Relaxed surfaces of Y12MoNb3O27N (P1)

Miller indices refer to the conventional cell with roughly a = 7.5 Å, b = 10.5 Å, c = 7.4 Å, alpha = 90.0°, beta = 90.0°, gamma = 90.0°. A slab's termination, or an adsorbate's site, needn't be the most stable one. Unless it was free, the lattice is the bulk crystal's, which may come from another functional.

A (011) slab (2 Mo, 2 N, 6 Nb, 54 O and 24 Y atoms), relaxed in r2SCAN with the first 38 atoms held:
88
Lattice="7.5057 0 0 0.0281 12.8791 0 0 0 26.6184" pbc="T T F"
O 0.039 8.594 11.02
O 3.76 2.298 11.152
O 1.36 11.539 11.249
O 6.031 11.667 11.174
Y 5.537 9.521 11.63
Nb 3.757 6.488 11.683
Y 2.046 9.453 11.73
Y 4.023 12.854 11.722
Y 2.005 3.361 11.817
Y 7.277 6.411 11.796
Nb 0.056 12.835 11.771
Y 5.531 3.289 11.88
O 1.375 1.239 12.299
O 5.987 1.14 12.388
O 3.793 10.562 12.434
O 7.509 4.206 12.521
O 5.322 7.363 12.638
O 2.413 7.306 12.767
O 3.788 4.78 12.907
O 6.229 9.774 13.731
O 0.042 12.36 13.712
O 1.553 9.748 13.888
O 3.755 0.016 14.09
O 0.029 6.473 14.147
O 2.261 3.12 14.226
O 4.951 2.935 14.38
Y 1.762 0.895 14.638
Y 5.763 0.789 14.739
Mo 3.79 4.308 14.703
Y 0.318 4.265 14.806
Nb 0.033 10.684 14.792
Y 3.567 10.65 14.835
Y 5.766 7.716 14.864
Y 1.818 7.637 14.959
O 5.079 5.487 15.246
O 7.496 1.997 15.436
O 2.318 5.383 15.363
N 3.791 8.517 15.538
O 7.512 3.888 7.61
O 6.01 1.201 7.772
O 2.284 7.473 7.812
O 4.242 9.853 7.772
O 1.533 1.15 7.889
O 3.785 4.201 8.202
O 5.038 7.337 8.391
Nb 7.489 2.162 8.47
O 7.291 10.578 8.459
Y 1.78 5.022 8.589
Mo 3.627 8.442 8.559
Y 5.765 4.995 8.741
Y 0.315 8.498 8.845
Y 5.778 12.137 8.829
Y 3.495 2.053 8.923
Y 1.695 11.917 9.019
O 0.068 6.289 9.354
O 2.19 9.566 9.394
N 3.729 12.704 9.492
O 1.534 3.084 9.658
O 6.196 3.043 9.773
O 7.498 0.48 9.853
O 3.902 8.191 10.544
O 2.449 5.548 10.684
O 5.314 5.462 10.888
O 1.569 11.628 15.674
O 6.176 11.529 15.821
O 0.146 8.955 15.929
O 3.747 3.761 16.6
O 2.447 1.184 16.759
O 5.294 1.101 16.882
O 7.491 4.368 16.998
O 5.948 7.404 17.121
O 3.837 10.863 17.183
Y 5.399 5.19 17.52
Y 7.224 2.102 17.634
Y 4.1 8.577 17.714
Y 2.017 5.079 17.787
Y 2.04 12.035 17.843
Nb 7.505 8.625 17.889
Nb 3.723 2.038 18.012
Y 5.565 11.979 17.972
O 3.692 6.355 18.203
O 1.406 9.797 18.24
O 0.026 0.04 18.322
O 0.837 7.014 18.278
O 5.33 3.093 18.564
O 6.032 9.628 18.6
O 2.275 3.074 18.722
O 3.758 0.361 18.932

A (01-1) slab (2 Mo, 2 N, 6 Nb, 54 O and 24 Y atoms), relaxed in r2SCAN with the first 38 atoms held:
88
Lattice="7.5057 0 0 0.0165 12.8472 0 0 0 26.6436" pbc="T T F"
N 3.768 6.404 11.071
O 7.496 12.705 11.113
O 5.3 3.286 11.201
O 2.39 3.389 11.297
Y 5.743 5.503 11.604
Nb 3.735 2.095 11.711
Y 1.796 5.567 11.71
Y 7.255 2.176 11.82
Y 3.995 8.531 11.793
Nb 0.028 8.571 11.827
Y 1.762 11.588 11.889
Y 5.763 11.647 12.023
O 2.4 0.877 12.355
O 5.281 1.003 12.436
O 0.006 4.415 12.54
O 3.755 10.779 12.537
O 6.003 7.621 12.731
O 1.332 7.65 12.877
O 0.013 10.245 12.917
O 3.766 2.685 13.727
O 5.057 5.126 13.834
O 2.296 5.202 13.97
O 7.487 2.131 14.14
O 3.765 8.445 14.19
O 1.527 11.89 14.26
O 6.12 11.971 14.339
Y 1.982 1.187 14.705
Y 5.508 1.223 14.794
Mo 3.768 4.223 14.767
Y 0.295 4.306 14.841
Y 5.509 7.341 14.908
Y 3.539 10.739 14.902
Nb 7.51 10.71 14.856
Y 2.018 7.413 15.004
O 6.201 9.407 15.363
O 1.525 9.547 15.44
O 3.738 0.207 15.488
O 0.011 6.459 15.58
O 3.765 11.17 7.567
O 5.114 0.914 7.789
O 2.279 0.879 7.935
O 1.499 7.547 7.997
O 3.841 4.251 8.348
O 6.13 7.698 8.297
O 7.48 10.808 8.255
O 6.669 4.913 8.401
Mo 3.803 12.734 8.49
Y 1.938 9.807 8.64
Nb 0.028 6.535 8.716
Y 5.534 9.868 8.775
Y 5.498 2.999 8.855
Y 3.471 6.484 8.891
Y 0.364 12.833 8.978
Y 2.09 3.172 9.072
O 3.713 8.76 9.349
O 1.605 5.32 9.425
O 0.045 2.215 9.506
O 2.274 11.87 9.672
O 3.745 1.647 9.848
O 4.956 11.989 9.78
O 7.397 6.852 10.635
O 1.354 9.419 10.736
O 5.969 9.532 10.901
O 2.227 3.375 15.677
O 3.621 6.01 15.942
O 4.876 3.542 15.994
O 7.515 11.26 16.706
O 1.278 0.977 16.796
O 5.951 1.057 16.936
O 7.378 4.104 17.091
N 3.824 10.622 17.077
O 5.377 7.467 17.152
Y 5.846 9.761 17.589
Y 4.039 12.814 17.708
Y 7.187 6.373 17.798
Y 1.839 9.902 17.836
Y 1.732 2.951 17.881
Nb 3.78 6.304 17.916
Nb 0.038 0.091 18.117
Y 5.703 2.987 18.104
O 2.269 5.212 18.218
O 0.15 8.502 18.187
O 3.7 2.117 18.4
O 3.029 7.907 18.37
O 5.249 5.311 18.686
O 5.997 11.942 18.691
O 1.51 11.946 18.801
O 0.006 1.818 18.998

A (001) slab (2 Mo, 2 N, 6 Nb, 54 O and 24 Y atoms), relaxed in r2SCAN with the first 34 atoms held:
88
Lattice="7.5057 0 0 0.0223 10.4933 0 0 0 30.3015" pbc="T T F"
O 5.057 1.249 12.933
O 1.375 6.572 12.981
O 2.296 1.232 13.089
O 5.987 6.543 13.111
Y 3.995 5.207 13.241
Mo 3.79 10.466 13.171
Nb 0.028 5.219 13.292
Y 0.318 10.49 13.28
O 6.003 3.922 13.479
O 2.261 9.221 13.468
O 1.332 3.86 13.615
O 4.951 9.158 13.7
O 3.745 0.686 15.09
O 0.011 1.324 15.129
Y 5.509 2.433 15.092
O 3.765 3.748 15.146
O 3.755 6.608 15.15
Y 1.762 7.643 15.09
O 7.496 9.003 15.105
Y 2.018 2.435 15.212
O 0.013 5.953 15.15
Y 5.763 7.614 15.233
O 6.201 3.853 16.659
O 2.416 9.115 16.707
O 1.525 3.923 16.803
O 5.297 9.17 16.846
Nb 3.751 10.481 16.887
Nb 7.51 5.209 17
Y 7.271 10.484 17.023
Y 3.539 5.206 17.055
O 5.294 1.254 17.161
O 1.527 6.517 17.198
O 2.384 1.282 17.299
O 6.12 6.536 17.309
O 0.1 6.268 7.651
Y 1.931 7.775 7.819
O 3.938 6.789 7.939
O 3.343 9.651 8.035
Y 5.908 7.779 8.114
O 0.252 9.151 8.129
O 6.114 4.125 9.209
O 1.646 4.175 9.347
Nb 0.061 5.255 9.301
Nb 3.843 0.129 9.497
O 5.238 1.375 9.516
Y 7.295 0.1 9.744
Y 3.606 5.421 9.725
O 1.706 6.824 9.718
O 5.444 9.285 9.661
O 2.198 0.963 9.921
O 6.294 6.699 9.955
Y 5.766 2.998 11.232
Y 1.79 2.883 11.344
N 3.76 3.909 11.433
O 0.051 4.63 11.391
O 3.682 9.769 11.386
O 7.44 1.515 11.513
O 3.796 6.792 11.497
Y 1.985 7.992 11.521
Y 5.585 8.03 11.534
O 0.07 9.193 11.497
Y 5.676 2.82 18.736
O 7.479 1.444 18.774
Y 1.817 2.774 18.753
N 3.712 3.923 18.846
Y 2.023 8.045 18.849
O 0.11 4.452 18.927
O 3.799 6.795 18.865
Y 5.497 8.103 18.931
O 7.513 9.136 18.878
O 3.752 9.828 18.916
O 5.013 1.243 20.328
O 1.494 6.336 20.367
Y 0.222 0.234 20.543
O 2.06 1.538 20.572
Y 3.982 5.236 20.563
O 6.05 6.551 20.647
O 5.86 3.921 20.723
Nb 7.463 5.317 20.698
O 2.178 9.431 20.906
Mo 3.762 10.382 20.919
O 5.012 9.177 21.147
O 0.588 4.33 22.143
Y 5.363 2.421 22.165
O 3.593 3.761 22.295
O 7.345 1.432 22.354
O 3.67 0.792 22.528
Y 1.829 2.52 22.452
